Relaxed structures from a DFT study of these cases:
- bis(cyclopentadienyl)ruthenium adsorbed on a full inhibitor layer of acetic acid (bound by AcOH → C2H3O2* + ½ H2; 5.6 per nm²) on bare TiN(100)
- the reaction RuCp2 → C10H9Ru* + H* (by C-H scission, with the H going to the surface's N; RuCp2 = bis(cyclopentadienyl)ruthenium) at a full inhibitor layer of acetic acid (bound by AcOH → C2H3O2* + ½ H2; 5.6 per nm²) on bare TiN(100)
- the reaction [C2H3O2]* + RuCp2 → C5H5* + [C2H3O2]Ru(C5H5)* (RuCp2 = bis(cyclopentadienyl)ruthenium) at a full inhibitor layer of acetic acid (bound by AcOH → C2H3O2* + ½ H2; 5.6 per nm²) on bare TiN(100)
- the reaction RuCp2 → C10H9Ru* + H* (by C-H scission, on the surface's metal atoms; RuCp2 = bis(cyclopentadienyl)ruthenium) at a full inhibitor layer of acetic acid (bound by AcOH → C2H3O2* + ½ H2; 5.6 per nm²) on bare TiN(100)
- bis(cyclopentadienyl)ruthenium adsorbed on a full inhibitor layer of acetic acid (bound by AcOH → C2H3O2* + ½ H2; 5.6 per nm²), less one molecule per cell, on bare TiN(100)
- the reaction RuCp2 → C10H9Ru* + H* (by C-H scission, on the surface's metal atoms; RuCp2 = bis(cyclopentadienyl)ruthenium) at a full inhibitor layer of acetic acid (bound by AcOH → C2H3O2* + ½ H2; 5.6 per nm²), less one molecule per cell, on bare TiN(100)
- the reaction RuCp2 → C10H9Ru* + H* (by C-H scission, with the H going to the surface's N; RuCp2 = bis(cyclopentadienyl)ruthenium) at a full inhibitor layer of acetic acid (bound by AcOH → C2H3O2* + ½ H2; 5.6 per nm²), less one molecule per cell, on bare TiN(100)

They can include metastable forms and reference structures, such as a clean host or a free molecule. Learned potentials proposed many of the starting structures, and made any amorphous part.

A slab (C28H37N80O18RuTi80), relaxed in r2SCAN+rVV10 with the first 80 atoms held:
244
Lattice="13.3585 0 0 0 13.3585 0 0 0 27.5" pbc="T T F"
N 0 0 6
N 6.679 0 6
Ti 4.676 0.668 6
Ti 11.355 0.668 6
N 2.672 1.336 6
N 9.351 1.336 6
Ti 0.668 2.004 6
Ti 7.347 2.004 6
N 5.343 2.672 6
N 12.023 2.672 6
Ti 3.34 3.34 6
Ti 10.019 3.34 6
N 1.336 4.008 6
N 8.015 4.008 6
Ti 6.011 4.676 6
Ti 12.691 4.676 6
N 4.008 5.343 6
N 10.687 5.343 6
Ti 2.004 6.011 6
Ti 8.683 6.011 6
N 0 6.679 6
N 6.679 6.679 6
Ti 4.676 7.347 6
Ti 11.355 7.347 6
N 2.672 8.015 6
N 9.351 8.015 6
Ti 0.668 8.683 6
Ti 7.347 8.683 6
N 5.343 9.351 6
N 12.023 9.351 6
Ti 3.34 10.019 6
Ti 10.019 10.019 6
N 1.336 10.687 6
N 8.015 10.687 6
Ti 6.011 11.355 6
Ti 12.691 11.355 6
N 4.008 12.023 6
N 10.687 12.023 6
Ti 2.004 12.691 6
Ti 8.683 12.691 6
Ti 0 0 8.112
Ti 6.679 0 8.112
N 4.676 0.668 8.112
N 11.355 0.668 8.112
Ti 2.672 1.336 8.112
Ti 9.351 1.336 8.112
N 0.668 2.004 8.112
N 7.347 2.004 8.112
Ti 5.343 2.672 8.112
Ti 12.023 2.672 8.112
N 3.34 3.34 8.112
N 10.019 3.34 8.112
Ti 1.336 4.008 8.112
Ti 8.015 4.008 8.112
N 6.011 4.676 8.112
N 12.691 4.676 8.112
Ti 4.008 5.343 8.112
Ti 10.687 5.343 8.112
N 2.004 6.011 8.112
N 8.683 6.011 8.112
Ti 0 6.679 8.112
Ti 6.679 6.679 8.112
N 4.676 7.347 8.112
N 11.355 7.347 8.112
Ti 2.672 8.015 8.112
Ti 9.351 8.015 8.112
N 0.668 8.683 8.112
N 7.347 8.683 8.112
Ti 5.343 9.351 8.112
Ti 12.023 9.351 8.112
N 3.34 10.019 8.112
N 10.019 10.019 8.112
Ti 1.336 10.687 8.112
Ti 8.015 10.687 8.112
N 6.011 11.355 8.112
N 12.691 11.355 8.112
Ti 4.008 12.023 8.112
Ti 10.687 12.023 8.112
N 2.004 12.691 8.112
N 8.683 12.691 8.112
Ti 4.68 0.667 10.215
Ti 11.375 0.673 10.238
N 9.354 1.331 10.245
Ti 0.642 2.013 10.246
Ti 7.34 2.002 10.214
N 5.344 2.671 10.242
Ti 3.338 3.343 10.22
Ti 10.047 3.346 10.242
N 8.019 4 10.246
Ti 6.011 4.676 10.197
N 4.008 5.348 10.244
Ti 1.996 6.01 10.229
Ti 8.683 6.001 10.22
N 6.677 6.681 10.244
Ti 11.363 7.339 10.231
Ti 4.669 7.355 10.212
Ti 0.665 8.682 10.223
Ti 7.345 8.686 10.216
Ti 3.348 10.023 10.221
Ti 10.017 10.016 10.214
N 1.341 10.69 10.241
N 8.014 10.684 10.25
Ti 6.012 11.357 10.213
Ti 12.686 11.356 10.21
N 4.008 12.025 10.25
Ti 2.006 12.702 10.218
Ti 8.679 12.673 10.23
N 6.682 -0.001 10.252
N 2.668 1.341 10.257
N 12.022 2.674 10.275
N 1.332 4.006 10.269
Ti 12.686 4.662 10.277
N 10.69 5.345 10.268
N 0 6.672 10.273
N 2.671 8.019 10.253
N 9.35 8.011 10.25
N 5.345 9.353 10.251
N 12.02 9.351 10.252
N 10.684 12.024 10.256
N 0.006 13.356 10.263
Ti 9.339 1.317 12.239
N 6.011 4.676 12.23
N 12.691 11.347 12.237
N 6.012 11.357 12.242
N 4.673 0.695 12.276
N 0.644 1.982 12.32
N 7.363 1.972 12.293
Ti 5.346 2.682 12.342
N 10.002 3.336 12.338
N 3.383 3.354 12.292
Ti 7.985 3.983 12.342
Ti 4.033 5.363 12.346
N 2.03 5.996 12.29
N 8.638 5.997 12.292
Ti 6.678 6.667 12.344
N 4.664 7.379 12.283
N 11.374 7.374 12.295
N 0.662 8.723 12.302
N 7.349 8.657 12.271
N 3.356 10.029 12.338
N 9.988 9.999 12.286
Ti 1.35 10.667 12.333
N 2.043 12.706 12.281
N 11.351 0.644 12.378
Ti 2.684 1.332 12.363
Ti 1.442 3.985 12.367
Ti 10.584 5.382 12.369
Ti 0.038 6.781 12.379
Ti 2.694 8.025 12.366
Ti 9.339 8.03 12.354
Ti 5.347 9.358 12.361
Ti 12.002 9.379 12.368
Ti 8.012 10.685 12.361
Ti 4.012 12.036 12.357
Ti 10.68 12.021 12.369
N 8.676 12.686 12.365
Ti 0.022 13.315 12.38
Ti 6.676 13.356 12.363
Ti 11.986 2.57 12.53
N 12.703 4.701 12.544
H 12.633 4.546 13.571
O 0.285 12.887 14.35
O 2.637 1.683 14.378
O 5.664 2.819 14.395
O 1.707 3.727 14.398
O 7.667 3.833 14.363
O 4.306 5.548 14.362
O 10.335 5.694 14.372
O 6.309 6.564 14.388
O 0.342 6.983 14.417
O 9.353 7.711 14.371
O 2.373 7.936 14.368
O 5.699 9.489 14.382
O 11.821 9.674 14.382
O 7.722 10.468 14.371
O 1.315 10.905 14.366
O 10.788 11.668 14.379
O 4.299 12.249 14.372
O 6.32 13.231 14.388
C 11.77 2.519 14.708
C 2.347 2.785 14.94
C 5.239 6.176 14.94
C 9.65 6.605 14.916
C 0.906 11.956 14.932
H 9.64 3.15 15.026
C 6.706 3.259 14.956
C 1.302 7.607 14.958
C 6.744 9.915 14.952
C 11.219 10.632 14.956
C 5.276 12.799 14.956
H 0.264 1.486 15.42
C 10.489 2.581 15.375
C 12.591 1.731 15.594
H 8.01 6.398 16.185
H 3.933 2.83 16.295
C 2.851 2.956 16.339
H 0.856 5.135 16.281
C 9.096 6.35 16.283
C 6.85 3.057 16.437
H 11.827 6.298 16.358
C 5.018 6.525 16.383
H 4.499 7.488 16.385
C 1.19 8.015 16.397
C 6.854 9.735 16.438
C 10.968 10.503 16.429
C 1.163 12.121 16.402
C 5.168 12.973 16.443
H 1.523 9.049 16.476
H 10.046 9.925 16.539
H 4.651 0.56 16.622
C 10.511 1.801 16.573
H 7.101 2.004 16.595
H 9.406 5.37 16.633
H 7.415 8.811 16.608
H 1.598 13.107 16.572
C 11.823 1.258 16.704
H 2.602 3.932 16.74
Ru 11.971 3.405 16.788
H 7.651 3.673 16.839
H 0.174 7.9 16.764
H 1.832 11.346 16.767
H 4.375 5.79 16.863
H 5.956 6.639 16.923
H 5.873 9.636 16.896
H 11.773 9.951 16.912
H 7.416 10.557 16.879
H 10.822 11.482 16.881
H 0.215 12.083 16.941
H 4.571 12.173 16.878
H 6.154 13.022 16.902
H 2.441 2.17 16.976
H 5.912 3.255 16.955
C 0.109 4.963 17.04
H 9.415 7.13 16.977
H 1.855 7.396 17.003
C 12.177 5.573 17.075
H 9.691 1.654 17.262
H 12.176 0.636 17.515
C 0.192 4.046 18.132
C 11.462 5.034 18.184
H 1.034 3.425 18.391
H 10.465 5.297 18.501
C 12.304 4.082 18.83
H 12.049 3.496 19.701

A slab (C28H37N80O18RuTi80), relaxed in r2SCAN+rVV10 with the first 80 atoms held:
244
Lattice="13.3585 0 0 0 13.3585 0 0 0 27.5" pbc="T T F"
N 0 0 6
N 6.679 0 6
Ti 4.676 0.668 6
Ti 11.355 0.668 6
N 2.672 1.336 6
N 9.351 1.336 6
Ti 0.668 2.004 6
Ti 7.347 2.004 6
N 5.343 2.672 6
N 12.023 2.672 6
Ti 3.34 3.34 6
Ti 10.019 3.34 6
N 1.336 4.008 6
N 8.015 4.008 6
Ti 6.011 4.676 6
Ti 12.691 4.676 6
N 4.008 5.343 6
N 10.687 5.343 6
Ti 2.004 6.011 6
Ti 8.683 6.011 6
N 0 6.679 6
N 6.679 6.679 6
Ti 4.676 7.347 6
Ti 11.355 7.347 6
N 2.672 8.015 6
N 9.351 8.015 6
Ti 0.668 8.683 6
Ti 7.347 8.683 6
N 5.343 9.351 6
N 12.023 9.351 6
Ti 3.34 10.019 6
Ti 10.019 10.019 6
N 1.336 10.687 6
N 8.015 10.687 6
Ti 6.011 11.355 6
Ti 12.691 11.355 6
N 4.008 12.023 6
N 10.687 12.023 6
Ti 2.004 12.691 6
Ti 8.683 12.691 6
Ti 0 0 8.112
Ti 6.679 0 8.112
N 4.676 0.668 8.112
N 11.355 0.668 8.112
Ti 2.672 1.336 8.112
Ti 9.351 1.336 8.112
N 0.668 2.004 8.112
N 7.347 2.004 8.112
Ti 5.343 2.672 8.112
Ti 12.023 2.672 8.112
N 3.34 3.34 8.112
N 10.019 3.34 8.112
Ti 1.336 4.008 8.112
Ti 8.015 4.008 8.112
N 6.011 4.676 8.112
N 12.691 4.676 8.112
Ti 4.008 5.343 8.112
Ti 10.687 5.343 8.112
N 2.004 6.011 8.112
N 8.683 6.011 8.112
Ti 0 6.679 8.112
Ti 6.679 6.679 8.112
N 4.676 7.347 8.112
N 11.355 7.347 8.112
Ti 2.672 8.015 8.112
Ti 9.351 8.015 8.112
N 0.668 8.683 8.112
N 7.347 8.683 8.112
Ti 5.343 9.351 8.112
Ti 12.023 9.351 8.112
N 3.34 10.019 8.112
N 10.019 10.019 8.112
Ti 1.336 10.687 8.112
Ti 8.015 10.687 8.112
N 6.011 11.355 8.112
N 12.691 11.355 8.112
Ti 4.008 12.023 8.112
Ti 10.687 12.023 8.112
N 2.004 12.691 8.112
N 8.683 12.691 8.112
Ti 4.675 0.67 10.224
Ti 11.351 0.663 10.24
Ti 0.667 2.02 10.229
Ti 7.348 1.995 10.224
N 5.347 2.67 10.249
Ti 3.345 3.343 10.222
Ti 10.027 3.349 10.234
N 8.017 4 10.248
Ti 6.013 4.675 10.207
Ti 12.69 4.673 10.248
N 4.008 5.349 10.249
Ti 2.001 6.011 10.223
Ti 8.681 6.002 10.221
N 6.676 6.679 10.249
Ti 11.364 7.343 10.223
Ti 4.666 7.358 10.221
Ti 0.675 8.695 10.226
Ti 7.347 8.679 10.22
N 12.023 9.348 10.248
Ti 3.338 10.027 10.235
Ti 10.014 10.011 10.216
Ti 12.687 11.348 10.23
Ti 6.006 11.356 10.22
Ti 2.012 12.693 10.238
Ti 8.682 12.672 10.243
N 0.001 0.002 10.254
N 2.671 1.341 10.257
N 9.353 1.331 10.254
N 12.021 2.673 10.26
N 1.338 4.012 10.256
N 10.689 5.346 10.257
N 0.004 6.68 10.258
N 2.669 8.02 10.258
N 9.351 8.006 10.251
N 5.341 9.353 10.256
N 1.337 10.696 10.259
N 8.01 10.681 10.254
N 4.007 12.027 10.258
N 10.684 12.016 10.263
N 6.682 13.356 10.258
N 6.012 4.674 12.236
Ti 13.338 0.009 12.267
N 4.668 0.702 12.286
N 11.347 0.656 12.332
Ti 9.378 1.315 12.278
N 0.66 2.006 12.288
N 7.365 1.973 12.296
Ti 12.015 2.695 12.349
N 10.008 3.347 12.324
N 3.376 3.36 12.284
Ti 8.013 3.992 12.346
Ti 4.016 5.35 12.348
N 2.022 5.994 12.282
N 8.653 5.991 12.292
N 4.66 7.376 12.286
N 11.379 7.356 12.286
N 7.353 8.645 12.284
N 0.66 8.708 12.286
Ti 12.04 9.343 12.348
N 3.35 10.025 12.345
N 9.989 9.98 12.264
N 6.011 11.354 12.252
N 12.696 11.369 12.302
N 2.006 12.717 12.348
Ti 2.672 1.352 12.369
Ti 5.357 2.678 12.352
Ti 1.348 4 12.365
N 12.699 4.685 12.37
Ti 10.681 5.357 12.37
Ti 0.009 6.669 12.374
Ti 6.673 6.667 12.352
Ti 2.66 8.031 12.372
Ti 9.344 8 12.355
Ti 5.34 9.354 12.366
Ti 1.337 10.719 12.391
Ti 8.002 10.673 12.365
Ti 4.009 12.04 12.368
Ti 10.672 11.979 12.377
N 8.681 12.678 12.38
Ti 6.684 13.352 12.369
O 2.623 1.725 14.395
O 5.679 2.825 14.398
O 1.646 3.75 14.401
O 7.692 3.823 14.373
O 4.315 5.542 14.374
O 10.493 5.706 14.384
O 6.326 6.549 14.386
O 0.331 6.832 14.38
O 9.45 7.697 14.387
O 2.347 7.831 14.395
O 5.684 9.477 14.394
O 11.861 9.533 14.374
O 7.71 10.45 14.381
O 1.402 10.736 14.403
O 10.688 11.444 14.384
O 4.307 12.247 14.392
O 6.33 13.231 14.398
H 0.247 1.438 14.716
C 2.299 2.819 14.95
C 11.94 2.915 14.923
H 12.435 3.877 14.908
C 5.263 6.154 14.945
C 12.575 1.643 14.988
C 6.718 3.272 14.962
C 9.928 6.677 14.962
C 1.344 7.314 14.965
C 6.734 9.895 14.96
C 11.213 10.447 14.957
C 5.287 12.799 14.968
H 11.656 12.977 15.049
C 10.558 2.706 15.179
H 9.819 3.491 15.214
C 11.578 0.669 15.272
C 10.327 1.346 15.372
C 1.232 11.48 15.402
O 0.54 12.54 15.358
H 9.374 0.872 15.579
H 3.841 3.218 16.298
C 2.769 3.015 16.359
C 5.085 6.479 16.4
H 4.617 7.467 16.436
C 6.856 9.696 16.444
C 11.067 10.373 16.448
C 6.807 3.136 16.457
C 9.767 6.581 16.452
C 1.356 7.222 16.464
H 2.733 10.41 16.458
C 5.186 12.976 16.457
H 4.602 0.525 16.635
H 8.801 6.102 16.641
H 7.429 8.777 16.597
H 6.659 2.089 16.724
H 1.65 6.203 16.727
H 10.005 10.408 16.698
C 1.869 11.032 16.686
H 7.772 3.481 16.822
H 2.265 3.856 16.829
H 11.524 9.468 16.841
Ru 13.062 0.412 16.912
H 2.622 2.099 16.931
H 6.007 3.71 16.928
H 4.416 5.767 16.881
H 10.549 5.958 16.883
H 6.044 6.534 16.913
H 0.354 7.391 16.855
H 9.754 7.571 16.905
H 2.07 7.92 16.895
H 5.879 9.581 16.908
H 7.408 10.52 16.894
H 11.539 11.26 16.887
H 4.652 12.14 16.904
H 6.171 13.092 16.905
H 1.141 10.436 17.245
H 2.139 11.893 17.295
H 11.349 2.265 18.177
H 0.639 2.74 18.245
C 12.118 1.545 18.414
C 0.169 1.787 18.43
C 11.93 0.144 18.643
C 0.85 0.557 18.746
H 10.98 12.987 18.658
H 1.917 0.433 18.863
C 13.223 12.899 18.864
H 0.045 11.856 19.081
